Relaxed structures from a DFT study of F on C's site at the Si core of the basal 30° Shockley partial in SiC (P63mc)

They can include metastable forms and reference structures, such as a clean host or a free molecule. Learned potentials proposed many of the starting structures, and made any amorphous part.

The defect in the dipole's cell (C447FSi448, charge +1), relaxed in r2SCAN:
896
Lattice="19.1785 -20.1684 -0.681 18.2296 20.1684 0.7312 0 0 12.3107" pbc="T T T"
Si 11.87 0.263 0.048
Si 20.82 -2.199 0.132
C 15.396 -0.333 0.088
C 17.278 -17.961 0.183
Si 20.84 -17.333 0.19
C 20.889 -15.443 0.244
C 20.899 -5.352 0.241
Si 19.107 -4.729 0.229
C 19.054 -2.834 0.159
C 24.435 -2.797 0.181
Si 15.492 -2.221 0.194
Si 26.212 -2.139 0.19
C 15.55 -15.442 0.279
Si 19.117 -14.81 0.253
C 19.142 -12.915 0.287
C 24.502 -12.926 0.312
Si 15.589 -12.293 0.322
Si 20.928 -12.289 0.288
C 15.59 -10.41 0.326
C 20.932 -10.398 0.3
Si 17.37 -9.774 0.3
Si 22.715 -9.761 0.322
C 17.361 -7.882 0.284
C 22.707 -7.859 0.316
Si 15.582 -7.265 0.298
Si 20.919 -7.243 0.282
C 15.562 -5.38 0.272
Si 13.782 -4.759 0.313
Si 24.475 -4.695 0.275
C 13.743 -2.866 0.277
Si 10.251 -2.319 0.339
C 13.805 -12.916 0.371
C 10.25 -10.413 0.437
C 26.288 -10.402 0.383
Si 12.033 -9.784 0.378
Si 28.07 -9.768 0.449
C 12.03 -7.903 0.36
Si 10.252 -7.287 0.422
Si 26.286 -7.21 0.389
C 10.25 -5.417 0.425
C 26.282 -5.296 0.355
C 28.067 -7.854 0.474
Si 8.48 -4.785 0.5
Si 29.897 -4.7 0.538
C 8.488 -2.908 0.538
C 31.675 -5.352 0.592
C 29.944 -2.801 0.595
Si 8.669 0.247 0.593
C 3.222 -2.845 0.665
Si 5 -2.221 0.651
Si 31.764 -2.205 0.68
C 5.076 -0.328 0.748
C 31.9 -0.315 0.821
Si 3.329 0.312 0.775
Si 35.43 0.315 0.829
Si 30.167 0.316 0.884
C 3.429 2.202 0.871
Si 7.052 2.788 0.937
Si 33.752 2.836 0.945
Si 28.61 3.003 0.932
C 8.849 2.114 0.989
C 30.268 2.201 0.976
C 7.091 4.685 0.995
Si 5.305 5.339 0.962
Si 32.019 5.368 1.044
Si 7.112 7.861 1.039
Si 10.697 5.296 1.122
C 10.689 7.211 1.123
Si 12.471 7.852 1.206
Si 28.475 7.885 1.185
C 12.463 9.753 1.216
Si 24.916 10.411 1.236
C 24.925 12.285 1.23
Si 12.472 12.921 1.246
C 25.003 2.261 1.307
C 12.496 4.682 1.26
C 23.171 4.758 1.335
Si 16.073 5.349 1.33
Si 21.387 5.376 1.348
Si 26.423 5.548 1.335
C 16.049 7.245 1.286
C 21.374 7.267 1.317
C 26.653 7.346 1.251
Si 17.822 7.876 1.308
Si 23.136 7.906 1.296
C 17.815 9.765 1.296
C 23.143 9.781 1.274
Si 14.247 10.388 1.263
Si 19.592 10.4 1.297
C 14.253 12.289 1.282
C 19.603 12.292 1.303
Si 17.826 12.914 1.31
Si 23.155 12.913 1.275
C 17.854 14.803 1.339
C 23.174 14.793 1.304
Si 16.083 15.434 1.337
Si 21.41 15.432 1.338
Si 25.082 0.357 1.432
C 14.341 2.188 1.424
C 19.706 2.216 1.43
Si 12.524 2.785 1.355
Si 17.915 2.836 1.429
Si 23.22 2.865 1.372
C 17.862 4.725 1.362
C 16.137 17.33 1.396
Si 17.927 17.961 1.414
C 23.351 -0.291 1.524
Si 19.807 0.32 1.535
C 18.009 19.857 1.491
C 18.061 -0.322 1.575
Si 14.453 0.296 1.602
C 19.935 -17.96 1.715
Si 18.173 -17.331 1.731
C 16.395 -2.849 1.733
C 21.734 -2.819 1.694
Si 18.151 -2.211 1.686
Si 23.506 -2.178 1.686
C 12.664 -0.354 1.696
C 18.216 -15.441 1.786
Si 16.451 -14.807 1.812
Si 21.795 -14.815 1.793
C 21.82 -12.916 1.825
Si 18.255 -12.29 1.831
Si 23.608 -12.293 1.848
C 18.259 -10.403 1.838
Si 20.04 -9.767 1.836
C 14.695 -7.882 1.848
C 20.031 -7.871 1.823
Si 18.248 -7.253 1.815
C 18.226 -5.366 1.78
C 23.585 -5.329 1.818
Si 16.442 -4.741 1.792
Si 21.784 -4.716 1.774
C 27.21 -2.714 1.809
Si 12.829 -2.236 1.809
F 28.064 5.232 1.82
C 16.471 -12.916 1.852
Si 12.942 -12.256 1.919
C 12.929 -10.393 1.911
C 23.61 -10.395 1.867
Si 14.707 -9.768 1.867
Si 25.394 -9.759 1.912
C 25.388 -7.845 1.917
Si 12.913 -7.269 1.885
Si 23.599 -7.227 1.859
C 12.894 -5.384 1.869
Si 11.114 -4.76 1.947
Si 27.193 -4.652 1.899
Si 9.358 -9.772 1.986
C 9.361 -7.901 1.967
Si 7.587 -7.273 2.029
Si 28.966 -7.224 2.031
C 7.598 -5.4 2.05
C 28.976 -5.316 2.046
C 11.068 -2.835 1.953
Si 5.838 -4.748 2.108
Si 7.667 -2.259 2.119
Si 29.051 -2.153 2.132
Si 32.584 -4.727 2.156
C 5.878 -2.856 2.165
C 32.637 -2.83 2.222
Si 2.35 -2.208 2.215
C 7.829 -0.368 2.196
Si 34.436 -2.205 2.26
C 2.424 -0.314 2.291
Si 0.672 0.318 2.312
Si 6.028 0.287 2.277
Si 27.66 0.616 2.304
C 29.277 -0.275 2.432
C 34.527 -0.307 2.357
Si 32.77 0.322 2.389
C 6.128 2.175 2.443
Si 4.347 2.82 2.427
C 32.847 2.221 2.479
Si 31.09 2.838 2.54
C 4.396 4.713 2.485
C 27.671 2.49 2.596
Si 9.782 2.727 2.62
C 9.791 4.645 2.625
C 31.062 4.745 2.579
Si 8.001 5.31 2.558
C 8.008 7.222 2.583
C 29.382 7.328 2.742
Si 9.792 7.849 2.652
C 9.786 9.756 2.678
Si 11.568 10.392 2.745
Si 25.858 2.938 2.803
Si 13.393 5.328 2.801
C 13.373 7.23 2.761
C 24.018 7.293 2.841
Si 15.151 7.865 2.813
Si 25.781 7.944 2.815
C 15.142 9.758 2.808
C 20.482 9.772 2.836
C 25.803 9.798 2.776
Si 16.922 10.394 2.832
Si 22.254 10.408 2.819
C 11.569 12.3 2.77
C 16.932 12.29 2.844
C 22.266 12.293 2.817
Si 15.152 12.913 2.83
Si 20.493 12.917 2.843
C 11.608 2.134 2.897
C 22.357 2.234 2.93
C 15.189 4.712 2.87
C 20.52 4.738 2.901
C 25.741 4.812 2.861
Si 18.736 5.361 2.895
Si 23.98 5.409 2.891
Si 29.427 5.522 2.931
C 18.715 7.255 2.855
Si 20.483 7.888 2.854
C 15.18 14.805 2.86
C 20.517 14.802 2.872
Si 18.75 15.435 2.888
C 18.798 17.329 2.943
C 26.083 -0.207 2.98
Si 22.447 0.337 3.044
C 17.038 2.205 2.977
Si 15.238 2.822 2.952
Si 20.573 2.848 2.955
C 15.405 -0.337 3.132
C 20.702 -0.309 3.092
Si 17.15 0.309 3.089
C 19.053 -2.834 3.239
Si 20.817 -2.198 3.212
C 17.272 -17.958 3.259
Si 20.841 -17.333 3.266
C 15.542 -15.439 3.343
C 20.89 -15.442 3.321
Si 19.117 -14.81 3.329
C 15.564 -5.378 3.347
C 20.897 -5.352 3.32
Si 19.106 -4.729 3.307
C 13.744 -2.87 3.334
C 24.46 -2.771 3.257
Si 15.493 -2.224 3.259
Si 26.252 -2.098 3.274
Si 11.793 0.253 3.297
C 13.805 -12.905 3.444
C 19.142 -12.914 3.364
C 24.5 -12.922 3.389
Si 15.592 -12.288 3.399
Si 20.928 -12.289 3.365
C 15.592 -10.406 3.4
C 20.932 -10.398 3.378
Si 17.371 -9.772 3.378
Si 22.715 -9.762 3.399
C 12.033 -7.893 3.438
C 17.362 -7.881 3.36
C 22.706 -7.86 3.393
Si 15.584 -7.261 3.377
Si 20.919 -7.243 3.36
C 26.285 -5.295 3.43
Si 13.784 -4.76 3.386
Si 24.485 -4.682 3.352
C 10.251 -10.376 3.521
C 26.288 -10.402 3.46
Si 12.038 -9.768 3.46
Si 28.071 -9.768 3.527
Si 10.252 -7.286 3.492
Si 26.286 -7.21 3.466
C 10.247 -5.418 3.496
C 28.067 -7.854 3.551
Si 8.476 -4.789 3.589
Si 29.895 -4.699 3.618
C 8.475 -2.917 3.648
Si 10.23 -2.317 3.6
C 31.672 -5.351 3.671
C 3.222 -2.843 3.737
C 29.937 -2.798 3.681
Si 5.001 -2.22 3.72
Si 31.752 -2.191 3.765
C 5.086 -0.326 3.792
Si 3.333 0.312 3.832
Si 8.596 0.262 3.842
C 31.864 -0.293 3.92
Si 35.429 0.318 3.908
C 3.431 2.202 3.945
Si 30.107 0.348 3.988
Si 7.038 2.803 4.022
Si 33.743 2.839 4.024
Si 5.302 5.344 4.04
C 8.814 2.138 4.086
C 30.207 2.242 4.087
C 7.083 4.696 4.074
Si 32.019 5.378 4.147
Si 7.112 7.861 4.116
C 10.22 -0.508 4.162
Si 28.485 2.94 4.193
Si 10.699 5.297 4.197
C 10.689 7.211 4.2
C 12.502 4.687 4.331
C 28.475 4.817 4.318
C 26.7 7.311 4.325
Si 12.471 7.852 4.284
Si 28.474 7.937 4.291
C 12.464 9.753 4.293
Si 14.247 10.389 4.34
Si 24.915 10.415 4.323
C 24.926 12.29 4.31
Si 12.471 12.922 4.324
C 25.008 2.275 4.374
Si 12.537 2.795 4.426
Si 23.22 2.867 4.448
C 17.86 4.724 4.442
C 23.148 4.756 4.431
Si 16.071 5.347 4.409
Si 21.378 5.376 4.438
Si 26.683 5.437 4.366
C 16.048 7.244 4.364
C 21.371 7.268 4.398
Si 17.821 7.876 4.387
Si 23.133 7.908 4.381
C 17.815 9.765 4.374
C 23.142 9.784 4.356
Si 19.591 10.401 4.376
C 14.252 12.29 4.359
C 19.602 12.293 4.382
Si 17.826 12.915 4.388
Si 23.154 12.915 4.352
C 17.854 14.804 4.417
C 23.174 14.795 4.377
Si 16.083 15.436 4.414
Si 21.41 15.433 4.414
Si 25.118 0.38 4.487
C 14.358 2.189 4.496
C 19.704 2.216 4.509
Si 17.913 2.834 4.508
C 16.136 17.332 4.472
Si 17.926 17.962 4.492
C 23.369 -0.28 4.582
Si 19.797 0.319 4.614
C 18.007 19.858 4.57
C 18.043 -0.321 4.656
Si 14.538 0.295 4.664
C 19.937 -17.961 4.791
Si 18.173 -17.332 4.807
Si 21.787 -4.714 4.849
C 16.384 -2.844 4.812
C 21.739 -2.816 4.767
Si 18.144 -2.21 4.764
Si 23.511 -2.169 4.758
C 12.849 -0.369 4.752
C 18.215 -15.441 4.859
Si 16.448 -14.806 4.891
Si 21.793 -14.811 4.87
C 16.471 -12.914 4.929
C 21.818 -12.913 4.903
Si 18.255 -12.29 4.909
Si 23.607 -12.292 4.926
C 18.259 -10.403 4.916
C 23.61 -10.395 4.945
Si 14.71 -9.776 4.946
Si 20.04 -9.767 4.914
C 14.706 -7.895 4.925
C 20.03 -7.871 4.901
Si 18.247 -7.253 4.894
Si 23.599 -7.227 4.934
C 12.928 -5.421 4.947
C 18.223 -5.365 4.858
C 23.586 -5.329 4.889
Si 16.437 -4.739 4.872
C 27.203 -2.725 4.89
Si 12.875 -2.263 4.883
Si 12.926 -12.269 5.001
C 12.928 -10.397 4.989
Si 25.394 -9.758 4.989
C 9.362 -7.887 5.05
C 25.389 -7.845 4.994
Si 12.931 -7.286 4.965
Si 11.154 -4.839 5.022
Si 27.191 -4.656 4.976
C 11.168 -3.011 5.023
Si 9.359 -9.761 5.071
Si 7.586 -7.271 5.11
Si 28.965 -7.225 5.108
C 7.59 -5.403 5.13
C 28.975 -5.319 5.123
Si 5.828 -4.753 5.187
Si 32.584 -4.726 5.232
C 5.845 -2.869 5.244
Si 7.604 -2.25 5.201
Si 29.027 -2.15 5.213
C 32.639 -2.829 5.295
Si 2.357 -2.208 5.292
Si 34.437 -2.204 5.337
C 7.617 -0.358 5.297
C 2.442 -0.313 5.367
C 34.532 -0.308 5.432
Si 0.68 0.316 5.388
Si 5.932 0.304 5.368
C 29.168 -0.264 5.497
Si 32.779 0.326 5.459
C 6.104 2.189 5.523
Si 4.337 2.832 5.507
C 32.851 2.219 5.558
Si 31.102 2.858 5.623
C 4.39 4.721 5.562
Si 8.003 5.311 5.635
C 27.591 2.37 5.736
Si 9.801 2.74 5.687
C 9.797 4.652 5.702
C 31.126 4.752 5.684
C 8.008 7.223 5.661
Si 9.792 7.849 5.73
Si 29.375 5.428 5.817
C 13.372 7.228 5.84
C 29.376 7.303 5.801
C 9.786 9.756 5.756
C 25.811 9.785 5.85
Si 11.568 10.392 5.822
C 11.569 12.3 5.848
C 10.246 -0.517 5.902
Si 25.836 2.928 5.893
C 25.809 4.801 5.902
Si 13.391 5.325 5.882
Si 24.034 5.405 5.943
C 18.714 7.255 5.934
C 24.034 7.288 5.911
Si 15.15 7.864 5.891
Si 20.483 7.888 5.934
Si 25.806 7.915 5.876
C 15.141 9.758 5.886
C 20.481 9.773 5.915
Si 16.922 10.394 5.91
Si 22.254 10.409 5.898
C 16.931 12.29 5.922
C 22.266 12.295 5.896
Si 15.152 12.913 5.908
Si 20.493 12.918 5.921
C 15.18 14.806 5.937
C 20.519 14.803 5.949
C 25.948 -0.282 6.034
C 11.639 2.152 5.957
C 22.361 2.231 6.007
Si 15.234 2.821 6.033
Si 20.575 2.846 6.033
C 15.187 4.711 5.951
C 20.515 4.736 5.985
Si 18.735 5.361 5.976
Si 18.751 15.436 5.965
C 18.801 17.331 6.02
Si 22.458 0.336 6.111
Si 27.594 0.548 6.116
C 17.035 2.205 6.06
C 15.396 -0.332 6.244
C 20.709 -0.31 6.164
Si 11.87 0.264 6.203
Si 17.146 0.31 6.188
C 17.276 -17.96 6.336
Si 20.841 -17.333 6.344
C 19.054 -2.834 6.313
C 24.435 -2.797 6.337
Si 20.819 -2.199 6.287
Si 26.211 -2.137 6.345
C 15.559 -15.438 6.428
C 20.89 -15.442 6.397
Si 19.119 -14.809 6.405
C 19.142 -12.914 6.442
Si 20.928 -12.289 6.443
C 17.362 -7.881 6.439
Si 20.919 -7.243 6.437
C 15.563 -5.378 6.429
C 20.898 -5.352 6.395
Si 19.106 -4.729 6.384
Si 24.475 -4.694 6.43
C 13.743 -2.866 6.433
Si 15.492 -2.221 6.35
C 13.807 -12.907 6.522
C 24.502 -12.926 6.467
Si 15.589 -12.289 6.479
C 15.592 -10.406 6.481
C 20.932 -10.397 6.456
C 26.288 -10.402 6.538
Si 12.036 -9.775 6.539
Si 17.371 -9.773 6.457
Si 22.715 -9.761 6.476
C 12.032 -7.896 6.516
C 22.707 -7.859 6.47
Si 15.583 -7.262 6.456
Si 26.286 -7.211 6.544
C 26.282 -5.297 6.509
Si 13.783 -4.758 6.47
Si 10.251 -2.319 6.495
C 10.254 -10.391 6.596
Si 28.07 -9.768 6.604
C 28.067 -7.854 6.629
Si 10.253 -7.287 6.582
C 10.249 -5.417 6.583
C 31.674 -5.352 6.747
Si 8.48 -4.783 6.656
Si 29.897 -4.701 6.692
C 8.488 -2.907 6.693
C 29.943 -2.802 6.749
Si 8.669 0.248 6.748
C 3.222 -2.844 6.82
Si 5 -2.221 6.806
Si 31.758 -2.196 6.836
C 5.077 -0.327 6.903
Si 3.329 0.312 6.93
C 31.885 -0.3 6.98
Si 30.147 0.337 7.047
Si 35.428 0.317 6.984
C 3.429 2.202 7.025
C 8.849 2.114 7.145
Si 7.052 2.788 7.092
Si 33.748 2.84 7.102
C 7.091 4.685 7.15
Si 5.305 5.339 7.117
C 30.205 2.239 7.157
Si 32.03 5.372 7.216
Si 7.112 7.861 7.194
Si 28.482 2.962 7.263
C 28.486 4.82 7.328
Si 10.697 5.296 7.278
C 10.689 7.211 7.279
C 12.496 4.682 7.415
Si 26.707 5.421 7.417
C 16.048 7.245 7.442
C 26.705 7.298 7.402
Si 12.47 7.852 7.362
Si 28.484 7.909 7.352
C 12.463 9.753 7.371
C 23.145 9.779 7.431
Si 14.246 10.389 7.418
Si 24.921 10.404 7.396
C 14.253 12.29 7.437
C 24.927 12.282 7.387
Si 12.472 12.921 7.401
Si 23.156 12.912 7.432
C 24.996 2.254 7.463
Si 12.524 2.785 7.51
Si 23.22 2.864 7.528
C 17.861 4.725 7.521
C 23.176 4.753 7.493
Si 16.072 5.348 7.487
Si 21.395 5.374 7.508
C 21.378 7.265 7.473
Si 17.821 7.876 7.465
Si 23.144 7.901 7.452
C 17.814 9.765 7.452
Si 19.591 10.401 7.454
C 19.602 12.293 7.459
Si 17.826 12.915 7.465
C 17.853 14.804 7.494
C 23.174 14.793 7.46
Si 16.082 15.436 7.491
Si 21.41 15.432 7.494
C 16.135 17.332 7.549
Si 25.072 0.351 7.583
C 14.341 2.187 7.58
C 19.707 2.215 7.586
Si 17.916 2.835 7.585
Si 17.926 17.962 7.569
C 18.008 19.857 7.645
C 18.061 -0.323 7.731
C 23.343 -0.296 7.678
Si 19.807 0.319 7.69
C 21.732 -2.821 7.849
Si 18.151 -2.212 7.841
Si 23.502 -2.182 7.841
Si 14.453 0.296 7.757
C 19.939 -17.961 7.868
Si 18.179 -17.332 7.882
C 18.226 -15.442 7.937
Si 21.795 -14.815 7.948
C 18.226 -5.366 7.935
Si 16.442 -4.742 7.949
Si 21.783 -4.718 7.929
C 16.395 -2.849 7.889
C 12.664 -0.354 7.851
Si 16.463 -14.809 7.965
C 16.472 -12.917 8.007
C 21.819 -12.916 7.98
Si 18.255 -12.29 7.987
Si 23.607 -12.293 8.003
C 18.26 -10.403 7.994
C 23.61 -10.395 8.022
Si 14.702 -9.775 8.024
Si 20.04 -9.768 7.992
C 14.694 -7.886 8.003
C 20.031 -7.872 7.978
Si 12.913 -7.271 8.043
Si 18.248 -7.254 7.971
Si 23.598 -7.229 8.014
C 12.894 -5.385 8.026
C 23.583 -5.333 7.971
C 27.209 -2.72 7.964
Si 12.829 -2.236 7.965
Si 12.925 -12.281 8.075
C 12.926 -10.406 8.067
Si 9.364 -9.785 8.148
Si 25.394 -9.759 8.067
C 9.362 -7.908 8.129
C 25.388 -7.846 8.072
Si 11.115 -4.76 8.104
Si 27.192 -4.655 8.054
C 11.068 -2.835 8.109
Si 7.589 -7.275 8.185
Si 28.966 -7.225 8.186
C 7.599 -5.402 8.205
C 28.977 -5.318 8.201
Si 5.839 -4.749 8.264
Si 32.583 -4.726 8.31
C 5.878 -2.856 8.32
Si 7.667 -2.259 8.275
Si 29.055 -2.165 8.288
C 32.636 -2.829 8.374
Si 2.351 -2.209 8.37
Si 34.437 -2.206 8.415
C 7.829 -0.368 8.352
C 2.425 -0.315 8.446
Si 6.028 0.287 8.432
C 34.528 -0.31 8.512
Si 0.674 0.316 8.466
Si 32.771 0.321 8.544
Si 27.638 0.536 8.475
C 29.279 -0.297 8.592
C 6.128 2.175 8.599
C 32.855 2.213 8.633
Si 4.347 2.82 8.582
C 4.396 4.713 8.639
Si 31.104 2.852 8.696
Si 8.001 5.31 8.713
C 8.007 7.222 8.739
C 27.615 2.355 8.81
Si 9.782 2.727 8.775
C 9.791 4.645 8.781
C 31.135 4.742 8.751
Si 29.382 5.411 8.839
Si 9.792 7.849 8.807
C 9.786 9.756 8.833
C 13.373 7.23 8.917
C 29.377 7.284 8.876
Si 25.811 7.904 8.945
C 25.812 9.775 8.927
Si 11.568 10.391 8.9
C 11.569 12.3 8.925
Si 25.852 2.913 8.971
C 15.188 4.712 9.026
C 25.826 4.788 8.974
Si 13.393 5.328 8.956
Si 24.052 5.398 9.011
C 18.717 7.254 9.01
C 24.039 7.282 8.987
Si 15.15 7.865 8.968
Si 20.485 7.886 9.008
C 15.142 9.758 8.963
C 20.482 9.771 8.991
Si 16.922 10.394 8.987
Si 22.255 10.406 8.972
C 16.931 12.29 8.999
C 22.265 12.292 8.972
Si 15.152 12.913 8.985
Si 20.493 12.916 8.998
C 15.18 14.805 9.014
C 20.517 14.802 9.027
Si 18.75 15.435 9.042
C 26.058 -0.246 9.135
C 11.608 2.134 9.052
C 17.038 2.204 9.133
C 22.358 2.231 9.087
Si 15.238 2.822 9.107
Si 20.575 2.846 9.111
C 20.526 4.735 9.059
Si 18.74 5.36 9.052
C 18.798 17.328 9.097
C 20.701 -0.311 9.248
Si 17.15 0.308 9.245
Si 22.446 0.334 9.2
C 15.405 -0.337 9.288
C 17.286 -17.964 9.41
Si 20.842 -17.334 9.421
C 19.052 -2.835 9.394
C 24.451 -2.786 9.413
Si 15.493 -2.225 9.415
Si 20.816 -2.2 9.367
Si 26.238 -2.12 9.429
C 15.576 -15.443 9.496
C 20.891 -15.443 9.477
Si 19.119 -14.811 9.485
C 19.142 -12.915 9.52
C 24.5 -12.923 9.544
Si 20.928 -12.29 9.521
C 20.932 -10.398 9.533
Si 17.369 -9.775 9.534
C 17.361 -7.883 9.516
C 22.706 -7.861 9.548
Si 15.581 -7.267 9.533
Si 20.919 -7.244 9.516
C 15.563 -5.382 9.504
C 20.897 -5.353 9.475
Si 13.784 -4.762 9.542
Si 19.106 -4.73 9.463
Si 24.481 -4.69 9.507
C 13.744 -2.871 9.49
Si 11.793 0.253 9.452
C 13.804 -12.919 9.6
Si 15.586 -12.293 9.555
C 15.59 -10.411 9.556
C 26.288 -10.402 9.615
Si 12.034 -9.789 9.615
Si 22.715 -9.763 9.555
C 12.031 -7.906 9.594
Si 10.254 -7.291 9.648
Si 26.286 -7.211 9.621
C 26.284 -5.298 9.585
C 10.258 -10.421 9.682
Si 28.071 -9.768 9.682
C 28.067 -7.855 9.706
C 10.248 -5.421 9.652
Si 8.477 -4.791 9.744
C 31.674 -5.353 9.825
Si 29.896 -4.704 9.775
C 8.476 -2.919 9.804
C 29.94 -2.806 9.839
Si 10.23 -2.318 9.756
C 3.222 -2.844 9.892
Si 5.002 -2.221 9.876
Si 31.755 -2.196 9.92
C 5.086 -0.327 9.947
Si 3.333 0.311 9.987
Si 8.596 0.262 9.998
C 31.87 -0.302 10.075
Si 30.113 0.339 10.14
Si 35.435 0.314 10.061
C 3.432 2.201 10.1
C 8.814 2.138 10.241
C 30.217 2.23 10.236
Si 7.038 2.803 10.177
Si 33.764 2.836 10.171
C 7.083 4.695 10.229
Si 5.301 5.344 10.195
C 10.22 -0.509 10.317
Si 28.477 2.901 10.315
C 28.484 4.77 10.345
Si 32.05 5.363 10.271
Si 7.111 7.861 10.272
Si 10.699 5.296 10.352
C 10.689 7.211 10.355
Si 12.471 7.852 10.439
Si 28.487 7.864 10.437
C 12.463 9.753 10.449
C 25.002 2.268 10.543
C 12.502 4.687 10.486
Si 26.728 5.415 10.484
C 16.049 7.244 10.519
C 21.378 7.265 10.549
C 26.701 7.288 10.483
Si 17.822 7.876 10.541
Si 23.141 7.901 10.522
C 17.815 9.764 10.529
C 23.145 9.778 10.506
Si 14.247 10.388 10.495
Si 19.591 10.4 10.53
Si 24.918 10.409 10.465
C 14.253 12.289 10.515
C 19.602 12.292 10.537
C 24.926 12.285 10.461
Si 12.472 12.92 10.479
Si 17.826 12.914 10.543
Si 23.155 12.913 10.505
C 23.175 14.793 10.532
Si 25.117 0.368 10.646
Si 12.537 2.795 10.582
Si 23.224 2.862 10.604
C 17.861 4.723 10.596
C 23.188 4.752 10.567
Si 16.071 5.347 10.564
Si 21.399 5.375 10.584
C 17.855 14.803 10.572
Si 16.084 15.434 10.568
Si 21.41 15.433 10.569
C 16.138 17.328 10.626
Si 17.928 17.96 10.646
C 23.367 -0.286 10.739
C 14.358 2.189 10.651
C 19.704 2.214 10.665
Si 17.913 2.833 10.663
C 18.012 19.855 10.723
C 18.043 -0.322 10.812
Si 14.538 0.295 10.819
Si 19.797 0.318 10.77
C 19.94 -17.962 10.947
C 21.737 -2.818 10.924
Si 18.144 -2.211 10.92
Si 23.508 -2.174 10.914
C 12.849 -0.369 10.908
Si 18.177 -17.334 10.962
C 18.219 -15.443 11.02
Si 16.452 -14.811 11.046
Si 21.792 -14.811 11.027
Si 18.246 -7.254 11.049
C 18.223 -5.366 11.013
C 23.584 -5.333 11.046
Si 16.437 -4.74 11.027
Si 21.786 -4.716 11.005
C 16.384 -2.845 10.967
C 27.201 -2.731 11.046
Si 12.875 -2.263 11.038
C 16.47 -12.918 11.085
C 21.818 -12.914 11.058
Si 18.254 -12.292 11.064
Si 23.607 -12.293 11.082
C 12.914 -10.431 11.145
C 18.258 -10.404 11.071
C 23.61 -10.395 11.101
Si 14.7 -9.793 11.101
Si 20.039 -9.768 11.069
Si 25.394 -9.759 11.145
C 14.7 -7.907 11.082
C 20.029 -7.872 11.056
Si 12.928 -7.293 11.119
Si 23.599 -7.229 11.09
C 12.927 -5.426 11.103
Si 27.19 -4.659 11.132
Si 12.907 -12.319 11.157
Si 9.363 -9.777 11.216
C 9.364 -7.899 11.203
C 25.389 -7.845 11.15
Si 11.155 -4.84 11.177
C 11.169 -3.012 11.178
Si 7.587 -7.277 11.262
Si 28.965 -7.226 11.264
C 7.591 -5.407 11.285
C 28.975 -5.321 11.28
Si 5.829 -4.755 11.342
Si 32.586 -4.73 11.386
C 5.845 -2.87 11.399
C 32.644 -2.835 11.449
Si 7.604 -2.251 11.356
Si 2.358 -2.209 11.448
Si 29.027 -2.156 11.367
Si 34.443 -2.211 11.491
C 7.617 -0.359 11.452
C 2.443 -0.314 11.523
Si 0.682 0.315 11.544
Si 5.932 0.303 11.524
C 34.544 -0.318 11.585
Si 32.795 0.31 11.61
C 29.173 -0.269 11.654
C 6.103 2.188 11.679
C 32.888 2.196 11.702
Si 4.337 2.832 11.662
C 4.39 4.721 11.718
Si 9.8 2.74 11.843
Si 31.156 2.828 11.752
C 31.201 4.71 11.8
Si 8.003 5.311 11.79
C 8.008 7.223 11.816
C 27.592 2.348 11.854
C 9.797 4.652 11.858
Si 29.422 5.217 11.871
Si 9.792 7.849 11.885
C 9.786 9.755 11.911
Si 13.391 5.325 12.037
C 13.372 7.228 11.995
C 29.352 7.172 11.985
Si 15.15 7.864 12.046
Si 25.792 7.933 12.004
C 15.142 9.757 12.041
C 25.806 9.792 11.997
Si 11.568 10.391 11.978
Si 22.255 10.407 12.049
C 11.569 12.299 12.003
C 22.267 12.294 12.049
C 10.246 -0.518 12.057
C 11.639 2.152 12.112
Si 25.849 2.915 12.054
C 15.187 4.711 12.106
C 20.524 4.735 12.131
C 25.862 4.797 12.078
Si 18.739 5.36 12.126
Si 24.032 5.406 12.09
C 18.717 7.255 12.087
C 24.031 7.287 12.063
Si 20.485 7.887 12.085
C 20.482 9.771 12.068
Si 16.922 10.393 12.065
C 16.932 12.289 12.077
Si 15.153 12.912 12.063
Si 20.493 12.917 12.075
C 15.181 14.803 12.092
C 20.519 14.803 12.104
Si 18.751 15.435 12.12
C 25.953 -0.284 12.195
C 17.035 2.204 12.215
C 22.361 2.232 12.164
Si 15.234 2.821 12.188
Si 20.575 2.846 12.187
C 18.801 17.329 12.176
C 20.711 -0.31 12.321
Si 17.146 0.309 12.343
Si 22.46 0.335 12.268
Si 27.599 0.546 12.27
